Relaxed surfaces of AlPt9Co4Fe2 (P4/mmm)

Miller indices refer to the conventional cell with roughly a = 3.8 Å, c = 15.0 Å. A slab's termination, or an adsorbate's site, needn't be the most stable one. Unless it was free, the lattice is the bulk crystal's, which may come from another functional.

A (114) slab (5 Al, 20 Co, 10 Fe and 45 Pt atoms, net moment 51 μB), relaxed in r2SCAN:
80
Lattice="5.5198 0 0 0 18.334 0 0 0 23.185" pbc="T T F"
Fe 0 2.525 7.12
Fe 2.76 2.535 7.078
Pt 1.383 0.286 7.191
Pt 4.136 0.286 7.191
Pt 1.382 4.794 7.173
Pt 4.137 4.794 7.173
Co 0 7.012 7.193
Co 2.76 7.007 7.18
Pt 1.402 9.292 7.178
Pt 4.118 9.292 7.178
Pt 2.76 11.643 7.207
Al 0 11.633 7.331
Pt 1.371 14.052 7.315
Pt 4.149 14.052 7.315
Co 0 16.243 7.308
Co 2.76 16.254 7.286
Fe 0 0.8 9.304
Fe 2.76 0.799 9.31
Pt 1.384 3.026 9.294
Pt 4.136 3.026 9.294
Co 0 5.306 9.35
Co 2.76 5.353 9.309
Pt 1.382 7.576 9.319
Pt 4.138 7.576 9.319
Al 2.76 9.997 9.333
Co 2.76 14.6 9.438
Pt 0 9.965 9.466
Pt 1.388 12.371 9.527
Pt 4.131 12.371 9.527
Co 0 14.61 9.482
Pt 1.38 16.893 9.451
Pt 4.14 16.893 9.451
Pt 1.382 1.436 11.508
Pt 4.137 1.436 11.508
Co 0 3.728 11.527
Co 2.76 3.722 11.479
Pt 1.386 5.956 11.484
Pt 4.133 5.956 11.484
Al 0 8.363 11.593
Pt 2.76 8.363 11.593
Fe 0 17.53 11.593
Fe 2.76 17.53 11.593
Pt 1.386 10.77 11.701
Pt 4.133 10.77 11.701
Co 0 12.998 11.658
Co 2.76 13.004 11.706
Pt 1.382 15.29 11.678
Pt 4.137 15.29 11.678
Co 0 2.116 13.703
Co 2.76 2.126 13.747
Pt 1.388 4.355 13.658
Pt 4.131 4.355 13.658
Pt 0 6.761 13.719
Pt 1.38 18.167 13.734
Pt 4.14 18.167 13.734
Co 0 11.42 13.835
Al 2.76 6.729 13.852
Pt 1.382 9.15 13.866
Pt 4.138 9.15 13.866
Co 2.76 11.373 13.876
Pt 1.384 13.7 13.891
Pt 4.136 13.7 13.891
Fe 0 15.926 13.881
Fe 2.76 15.927 13.875
Co 0 0.483 15.877
Co 2.76 0.472 15.899
Pt 1.371 2.674 15.87
Pt 4.149 2.674 15.87
Al 0 5.093 15.854
Pt 2.76 5.083 15.978
Pt 1.402 7.434 16.007
Pt 4.118 7.434 16.007
Co 0 9.714 15.992
Co 2.76 9.719 16.005
Pt 1.382 11.932 16.012
Pt 4.137 11.932 16.012
Pt 1.383 16.44 15.994
Pt 4.136 16.44 15.994
Fe 0 14.202 16.065
Fe 2.76 14.191 16.107

A (001) slab (1 Al, 4 Co, 2 Fe and 9 Pt atoms, net moment 10.1 μB), relaxed in r2SCAN with the first 8 atoms held:
16
Lattice="3.9031 0 0 0 3.9031 0 0 0 26.9025" pbc="T T F"
Pt 1.952 0 10.693
Pt 0 1.952 10.693
Fe 0 0 12.474
Fe 1.952 1.952 12.474
Pt 1.952 0 14.254
Pt 0 1.952 14.254
Co 0 0 16.065
Co 1.952 1.952 16.095
Pt 1.952 0 7.122
Pt 0 1.952 7.122
Co 0 0 8.821
Co 1.952 1.952 8.782
Pt 1.952 0 17.851
Pt 0 1.952 17.851
Al 0 0 19.658
Pt 1.952 1.952 19.82

A (113) slab (5 Al, 20 Co, 10 Fe and 45 Pt atoms, net moment 51.3 μB), relaxed in r2SCAN with the first 30 atoms held:
80
Lattice="5.5198 0 0 2.7599 16.8171 0 0 0 25.9024" pbc="T T F"
Fe 2.76 5.012 10.952
Fe 5.52 5.012 10.952
Pt 1.38 2.782 11.276
Pt 4.14 2.782 11.276
Co 2.76 0.501 11.571
Co 5.52 0.527 11.586
Pt 4.14 15.122 11.914
Pt 6.9 15.122 11.914
Pt 2.76 12.741 12.153
Al 5.52 12.741 12.153
Pt 4.14 10.36 12.391
Pt 6.9 10.36 12.391
Co 2.76 8.138 12.72
Co 5.52 8.164 12.735
Pt 1.38 5.882 13.03
Pt 4.14 5.882 13.03
Fe 2.76 3.653 13.354
Fe 5.52 3.653 13.354
Pt 1.38 1.423 13.678
Pt 4.14 1.423 13.678
Co 2.76 15.959 13.973
Co 5.52 15.985 13.988
Pt 4.14 13.763 14.317
Pt 6.9 13.763 14.317
Al 2.76 11.382 14.555
Pt 5.52 11.382 14.555
Pt 4.14 9.001 14.794
Pt 6.9 9.001 14.794
Co 2.76 6.805 15.137
Co 5.52 6.779 15.122
Pt 1.417 0.82 7.195
Pt 4.104 0.82 7.196
Pt 2.761 15.353 7.37
Al 5.521 15.36 7.48
Pt 4.111 13.062 7.646
Pt 6.931 13.061 7.647
Co 2.762 10.822 7.964
Co 5.52 10.846 7.972
Pt 4.138 8.657 8.262
Pt 6.902 8.658 8.263
Fe 2.76 6.426 8.498
Fe 5.52 6.425 8.533
Pt 1.387 4.257 8.869
Pt 4.134 4.257 8.869
Co 5.52 1.983 9.094
Co 2.76 1.916 9.156
Pt 4.133 16.49 9.58
Pt 6.907 16.49 9.58
Al 2.76 14.078 9.708
Pt 5.52 14.079 9.793
Pt 4.141 11.684 10.011
Pt 6.9 11.683 10.011
Co 2.762 9.499 10.306
Co 5.519 9.457 10.33
Pt 1.385 7.213 10.627
Pt 4.135 7.213 10.627
Pt 1.38 4.532 15.41
Pt 4.139 4.532 15.411
Fe 2.759 2.32 15.788
Fe 5.521 2.323 15.799
Pt 1.383 0.105 16.067
Pt 4.14 0.109 16.07
Co 2.743 14.62 16.38
Co 5.529 14.578 16.379
Pt 4.158 12.31 16.804
Pt 6.895 12.298 16.795
Al 5.517 9.97 16.883
Pt 2.763 10.005 16.958
Pt 1.366 7.61 17.191
Pt 4.153 7.607 17.19
Co 2.758 5.445 17.485
Co 5.522 5.455 17.463
Pt 1.382 3.131 17.839
Pt 4.138 3.133 17.838
Fe 2.758 0.957 18.188
Fe 5.52 0.951 18.171
Pt 4.143 15.553 18.423
Pt 6.896 15.568 18.43
Co 2.757 13.428 18.602
Co 5.537 13.441 18.591

A (112) slab (5 Al, 20 Co, 10 Fe and 45 Pt atoms, net moment 51.4 μB), relaxed in r2SCAN:
80
Lattice="5.5198 0 0 0 15.6439 0 0 0 27.1797" pbc="T T F"
Co 0 10.044 7.343
Co 2.76 10.066 7.312
Pt 1.379 7.988 7.797
Pt 4.141 7.988 7.797
Pt 1.35 0.242 7.966
Pt 4.17 0.242 7.966
Fe 0 5.823 8.354
Fe 2.76 5.838 8.371
Pt 2.76 13.65 8.494
Al 0 13.714 8.603
Pt 1.367 11.426 8.95
Pt 4.153 11.426 8.95
Pt 1.377 3.738 9.022
Pt 4.143 3.738 9.022
Co 2.76 1.55 9.731
Co 2.76 9.208 9.684
Co 0 9.251 9.689
Co 0 1.544 9.757
Pt 1.376 6.984 10.325
Pt 4.144 6.984 10.325
Pt 1.385 15.073 10.518
Pt 4.135 15.073 10.518
Fe 0 4.82 10.936
Fe 2.76 4.842 10.914
Pt 0 12.707 11.046
Al 2.76 12.71 11.006
Pt 1.378 10.374 11.592
Pt 4.141 10.374 11.592
Pt 1.388 2.726 11.693
Pt 4.132 2.726 11.693
Co 0 8.227 12.249
Co 2.76 8.246 12.256
Co 0 0.557 12.387
Co 2.76 0.578 12.434
Pt 1.377 6.035 12.873
Pt 4.143 6.035 12.873
Pt 1.383 14.066 13.018
Pt 4.137 14.066 13.018
Fe 0 3.927 13.59
Fe 2.76 3.927 13.59
Al 0 11.749 13.59
Pt 2.76 11.749 13.59
Pt 1.383 9.431 14.162
Pt 4.137 9.431 14.162
Pt 1.377 1.819 14.306
Pt 4.143 1.819 14.306
Co 2.76 7.275 14.746
Co 0 7.296 14.792
Co 0 15.271 14.931
Co 2.76 15.251 14.924
Pt 1.388 5.127 15.486
Pt 4.132 5.127 15.486
Pt 1.378 13.123 15.587
Pt 4.141 13.123 15.587
Pt 0 10.791 16.134
Fe 0 3.034 16.244
Al 2.76 10.787 16.174
Fe 2.76 3.012 16.265
Pt 1.385 8.425 16.661
Pt 4.135 8.425 16.661
Pt 1.376 0.87 16.855
Pt 4.144 0.87 16.855
Co 0 6.309 17.423
Co 2.76 6.303 17.449
Co 0 14.246 17.491
Co 2.76 14.289 17.496
Pt 1.377 4.116 18.158
Pt 4.143 4.116 18.158
Pt 1.367 12.071 18.23
Pt 4.153 12.071 18.23
Al 0 9.784 18.577
Pt 2.76 9.847 18.686
Fe 0 2.03 18.825
Fe 2.76 2.016 18.809
Pt 1.35 7.611 19.213
Pt 4.17 7.611 19.213
Pt 1.379 15.509 19.382
Pt 4.141 15.509 19.382
Co 0 13.453 19.837
Co 2.76 13.431 19.868
